Relaxed surfaces of MnNiGa (P63/mmc)

Miller indices refer to the conventional cell with roughly a = 4.1 Å, c = 5.3 Å. A slab's termination, or an adsorbate's site, needn't be the most stable one. Unless it was free, the lattice is the bulk crystal's, which may come from another functional.

A (10-12) slab (10 Ga, 10 Mn and 10 Ni atoms, net moment 41.6 μB), relaxed in r2SCAN:
30
Lattice="4.1057 0 0 0 8.8863 0 0 0 23.5194" pbc="T T F"
Ga 2.053 8.792 7.173
Mn 0 1.54 7.448
Mn 2.053 6.058 7.435
Ga 2.053 3.318 7.636
Ni 0 4.432 7.642
Ni 0 7.802 7.866
Ni 2.053 1.488 9.229
Ga 0 6.005 9.404
Mn 2.053 7.652 9.631
Mn 0 3.118 9.66
Ni 2.053 4.811 9.783
Ga 0 0.488 9.964
Ga 2.053 3.078 11.432
Ni 0 7.502 11.414
Mn 2.053 0.35 11.76
Mn 0 4.793 11.76
Ni 0 2.084 12.106
Ga 2.053 6.508 12.087
Ga 0 0.211 13.556
Ni 2.053 4.775 13.736
Mn 2.053 1.934 13.889
Mn 0 6.469 13.859
Ga 0 3.581 14.116
Ni 2.053 8.098 14.29
Ni 0 1.784 15.653
Ni 0 5.154 15.877
Ga 2.053 6.268 15.884
Mn 2.053 3.528 16.084
Mn 0 8.047 16.072
Ga 2.053 0.795 16.346

A (0001) slab (8 Ga, 8 Mn and 8 Ni atoms, net moment 32 μB), relaxed in r2SCAN with the first 10 atoms held:
24
Lattice="4.1057 0 0 0 7.1113 0 0 0 24.9374" pbc="T T F"
Ni 2.053 1.185 11.137
Ga 0 2.37 11.137
Ni 0 4.741 11.137
Ga 2.053 5.926 11.137
Mn 0 0 12.469
Mn 2.053 3.556 12.469
Ga 2.053 1.185 13.801
Ni 0 2.37 13.801
Ga 0 4.741 13.801
Ni 2.053 5.926 13.801
Mn 0 7.09 7.296
Ga 2.053 1.246 8.462
Ga 0 4.696 8.474
Ni 2.053 5.986 8.561
Ni 0 2.322 8.717
Mn 2.053 3.583 9.682
Mn 0 7.096 9.856
Mn 2.053 3.571 15.082
Mn 0 7.084 15.256
Ni 2.053 1.234 16.22
Ni 0 4.681 16.376
Ga 0 2.31 16.476
Ga 2.053 5.971 16.464
Mn 2.053 3.577 17.641

A (10-13) slab (28 Ga, 28 Mn and 28 Ni atoms, net moment 115.1 μB), relaxed in r2SCAN:
84
Lattice="8.2114 0 0 2.0529 11.9239 0 0 0 25.403" pbc="T T F"
Mn 8.212 1.315 7.285
Ga 2.152 2.891 7.762
Ga 6.056 2.888 7.765
Ni 8.209 3.908 7.783
Mn 2.003 5.616 7.892
Mn 6.206 5.614 7.89
Ni 4.106 4.204 7.965
Ga 2.061 8.339 8.13
Ga 6.146 8.321 8.118
Ni 4.104 7.192 8.593
Ni 8.209 7.254 8.637
Mn 4.102 9.904 8.646
Mn 8.214 9.914 8.637
Ni 1.999 0.789 8.947
Ni 6.213 0.792 8.955
Ga 6.159 11.62 9.242
Ga 2.053 11.547 9.372
Mn 4.103 2.273 9.464
Mn 8.213 2.353 9.645
Ga 8.212 5.184 9.798
Ga 4.103 5.276 9.974
Ni 2.068 4.023 10.117
Ni 6.141 4.025 10.111
Mn 2.022 6.777 10.334
Mn 6.187 6.766 10.338
Ni 6.156 9.509 10.403
Ni 2.055 9.467 10.497
Ga 4.119 8.392 10.935
Ga 8.197 8.41 10.941
Mn 4.125 11.124 11.053
Mn 8.194 11.136 11.061
Ga 2.064 1.932 11.269
Ga 6.149 1.942 11.273
Ni 4.109 0.84 11.761
Ni 8.209 0.862 11.794
Mn 4.11 3.548 11.922
Mn 8.206 3.609 11.947
Ni 8.212 6.32 12.099
Ni 4.103 6.35 12.165
Ga 2.056 5.221 12.564
Ga 6.154 5.233 12.579
Mn 2.053 7.944 12.701
Mn 6.159 7.944 12.701
Ga 2.049 10.666 12.839
Ga 6.164 10.654 12.824
Ni 8.214 9.538 13.238
Ni 4.105 9.567 13.304
Mn 2.058 0.354 13.456
Mn 6.154 0.415 13.481
Ni 2.055 3.101 13.609
Ni 6.155 3.124 13.642
Ga 4.115 2.021 14.13
Ga 8.201 2.031 14.134
Mn 4.123 4.751 14.342
Mn 8.192 4.763 14.35
Ga 4.12 7.477 14.462
Ga 8.198 7.495 14.468
Ni 2.051 6.42 14.906
Ni 6.161 6.379 15
Mn 2.083 9.11 15.069
Mn 6.13 9.121 15.065
Ni 6.177 11.862 15.292
Ni 10.249 11.864 15.286
Ga 8.215 10.611 15.429
Ga 4.105 10.703 15.605
Mn 2.051 1.61 15.758
Mn 6.161 1.69 15.939
Ga 2.053 4.34 16.031
Ga 6.158 4.267 16.161
Ni 4.052 3.171 16.448
Ni 8.266 3.174 16.456
Mn 4.103 5.973 16.766
Mn 8.215 5.984 16.757
Ni 4.108 8.633 16.766
Ni 8.213 8.695 16.81
Ga 2.045 7.549 17.273
Ga 6.171 7.566 17.285
Ni 8.211 11.683 17.438
Mn 2.103 10.271 17.511
Mn 6.111 10.273 17.513
Ni 2.056 0.055 17.62
Ga 4.208 1.075 17.638
Ga 8.112 1.073 17.641
Mn 2.052 2.648 18.118

A (11-24) slab (20 Ga, 20 Mn and 20 Ni atoms, net moment 82.9 μB), relaxed in r2SCAN:
60
Lattice="7.1113 0 0 0 9.7889 0 0 0 24.3375" pbc="T T F"
Ga 2.328 0.814 7.212
Mn 3.613 3.206 7.171
Ga 4.783 5.709 7.212
Mn 3.498 8.101 7.171
Ni 4.629 0.862 7.536
Ni 2.482 5.756 7.536
Ga 1.131 3.915 8.147
Ga 5.98 8.81 8.147
Mn 7.064 1.424 8.169
Mn 0.047 6.319 8.169
Ni 5.885 3.891 8.262
Ni 1.226 8.785 8.262
Ni 2.355 2.207 9.339
Ni 4.756 7.101 9.339
Mn 3.516 4.609 9.446
Mn 3.596 9.503 9.446
Ga 4.747 2.252 9.515
Ga 2.364 7.146 9.515
Ga 1.189 0.437 10.432
Mn 0.053 2.9 10.446
Ga 5.922 5.331 10.432
Mn 7.058 7.794 10.446
Ni 5.925 0.44 10.486
Ni 1.186 5.335 10.486
Mn 3.525 1.192 11.644
Mn 3.586 6.087 11.644
Ga 2.37 3.645 11.663
Ni 4.741 3.665 11.664
Ga 4.741 8.539 11.663
Ni 2.37 8.56 11.664
Ni 1.185 1.865 12.674
Ga 5.926 1.885 12.675
Mn 7.08 4.337 12.694
Ga 1.185 6.779 12.675
Ni 5.926 6.759 12.674
Mn 0.031 9.232 12.694
Ga 2.367 0.199 13.906
Ni 4.742 0.195 13.851
Mn 3.609 2.63 13.892
Ni 2.369 5.09 13.851
Ga 4.744 5.093 13.906
Mn 3.502 7.525 13.892
Ga 1.191 3.278 14.822
Ga 5.92 8.172 14.822
Mn 7.071 0.921 14.891
Mn 0.04 5.815 14.891
Ni 5.911 3.323 14.998
Ni 1.201 8.218 14.998
Ni 2.329 1.639 16.075
Ni 4.782 6.533 16.075
Ga 4.687 1.615 16.19
Mn 3.508 4.106 16.168
Ga 2.424 6.509 16.19
Mn 3.603 9 16.168
Ni 1.074 4.668 16.802
Ni 6.038 9.562 16.802
Ga 5.883 4.716 17.126
Ga 1.228 9.61 17.126
Mn 0.058 2.323 17.167
Mn 7.054 7.218 17.167
